Relaxed surfaces of Ti2SiGe (Pmn21)

Miller indices refer to the conventional cell with roughly a = 3.7 Å, b = 6.6 Å, c = 5.1 Å. A slab's termination, or an adsorbate's site, needn't be the most stable one. Unless it was free, the lattice is the bulk crystal's, which may come from another functional.

A (120) slab (10 Ge, 10 Si and 20 Ti atoms), relaxed in r2SCAN:
40
Lattice="5.0509 0 0 0 9.8808 0 0 0 25.2909" pbc="T T F"
Ge 3.286 8.142 7.193
Si 4.241 3.215 7.257
Ti 4.434 5.72 7.638
Ti 3.161 0.795 7.675
Ge 0.7 1.374 7.79
Si 1.816 6.323 7.865
Ti 1.836 3.744 8.067
Ti 0.649 8.64 8.06
Si 4.371 0.458 9.82
Ge 3.208 5.4 9.827
Ti 4.403 3.036 9.901
Ti 3.216 8.007 9.924
Ti 1.909 1.04 10.406
Ti 0.628 5.947 10.389
Si 1.742 3.596 10.584
Ge 0.793 8.538 10.597
Ge 3.295 2.669 12.266
Si 4.28 7.613 12.276
Ti 4.407 0.294 12.383
Ti 3.191 5.268 12.428
Ti 0.665 3.247 12.863
Ti 1.881 8.221 12.908
Si 1.754 0.903 13.015
Ge 0.77 5.847 13.025
Si 4.267 4.92 14.707
Ge 3.319 9.859 14.694
Ti 3.153 2.569 14.902
Ti 4.435 7.475 14.885
Ti 0.69 0.509 15.366
Ti 1.878 5.48 15.39
Ge 0.682 3.116 15.464
Si 1.846 8.057 15.471
Ti 4.361 4.772 17.223
Ti 3.174 9.756 17.231
Si 4.342 2.193 17.426
Ge 3.225 7.142 17.501
Ti 0.635 7.721 17.616
Ti 1.909 2.796 17.653
Si 1.716 5.301 18.034
Ge 0.761 0.374 18.098

A (001) slab (6 Ge, 6 Si and 12 Ti atoms), relaxed in r2SCAN with the first 8 atoms held:
24
Lattice="3.6726 0 0 0 6.6088 0 0 0 28.5403" pbc="T T F"
Ti 1.836 3.816 12.401
Ge 0 1.964 12.5
Si 0 5.27 13.493
Ti 1.836 0.466 13.614
Ti 0 2.792 14.926
Ge 1.836 4.645 15.025
Si 1.836 1.339 16.019
Ti 0 6.143 16.139
Ge 0 1.846 7.354
Ti 1.836 3.576 7.525
Si 0 5.259 8.245
Ti 1.836 0.506 8.614
Ti 0 2.8 9.872
Ge 1.836 4.651 9.963
Si 1.836 1.346 10.991
Ti 0 6.145 11.043
Ge 0 1.963 17.525
Ti 1.836 3.826 17.511
Ti 1.836 0.445 18.639
Si 0 5.261 18.578
Ti 0 2.806 19.918
Ge 1.836 4.661 20.343
Ti 0 6.415 20.972
Si 1.836 1.479 21.079

A (121) slab (10 Ge, 10 Si and 20 Ti atoms), relaxed in r2SCAN with the first 12 atoms held:
40
Lattice="6.245 0 0 -1.9253 8.8865 0 0 0 24.7205" pbc="T T F"
Si 0.456 0.3 10.588
Ti 1.634 2.588 10.743
Ti 3.775 4.795 11.768
Ge -1.31 7.127 11.945
Ti 0.671 8.796 12.329
Si 3.578 2.292 12.379
Ge -0.348 3.147 12.362
Ti 0.653 5.557 12.453
Si 2.616 7.201 12.797
Ti 5.719 0.602 12.952
Ti 1.615 2.809 13.977
Ge 2.775 5.141 14.154
Ge 4.978 2.26 7.34
Ti 1.984 8.732 7.595
Ge 4.04 7.069 7.745
Si 1.777 6.146 7.839
Ti 0.56 0.615 8.137
Si 2.652 2.189 8.124
Ti 0.679 3.762 8.102
Ti 3.81 4.482 8.603
Ti -0.299 6.794 9.489
Ge 2.749 0.258 9.77
Ti 4.761 1.903 10.088
Ge 1.826 5.139 10.144
Si -0.513 4.306 10.207
Ti 2.822 7.551 10.204
Ge 3.75 1.132 14.524
Si 1.401 0.309 14.623
Ti 4.769 6.803 14.563
Ti 4.755 3.56 14.677
Si 0.485 5.17 14.989
Ti 1.576 7.488 15.202
Ti 5.684 0.95 16.144
Ti 2.704 4.863 16.649
Ti 2.567 1.668 16.66
Ge 0.594 3.267 16.717
Si 3.506 7.272 16.898
Ge -0.463 8.182 16.994
Ti -0.742 5.584 17.101
Si 4.466 3.183 17.317

A (110) slab (8 Ge, 8 Si and 16 Ti atoms), relaxed in r2SCAN with the first 12 atoms held:
32
Lattice="5.0509 0 0 0 7.5607 0 0 0 27.066" pbc="T T F"
Ge 3.286 0.825 11.265
Ti 0.662 1.549 11.668
Ti 4.4 6.184 12.143
Si 1.754 6.947 12.567
Si 4.279 3.714 12.871
Ti 1.875 4.478 13.296
Ti 3.187 1.552 13.77
Ge 0.76 2.276 14.173
Ge 3.286 6.601 14.476
Ti 0.662 7.326 14.878
Ti 4.4 4.4 15.353
Si 1.754 5.163 15.777
Ge 0.546 5.844 7.613
Ti 3.058 5.003 7.663
Ge 3.286 2.515 7.874
Ti 0.635 3.33 8.58
Ti 4.437 0.366 9.005
Si 1.816 1.105 9.179
Si 4.351 5.479 9.701
Ti 1.914 6.241 10.046
Ti 3.209 3.306 10.534
Ge 0.786 4.048 11.006
Si 4.257 1.951 16.044
Ti 1.868 2.719 16.504
Ti 3.157 7.341 17.008
Ge 0.707 0.518 17.323
Ge 3.227 4.899 17.908
Ti 0.634 5.599 18.029
Ti 4.384 2.618 18.467
Si 1.717 3.426 19.102
Si 4.512 0.141 19.379
Ti 2.002 0.997 19.417
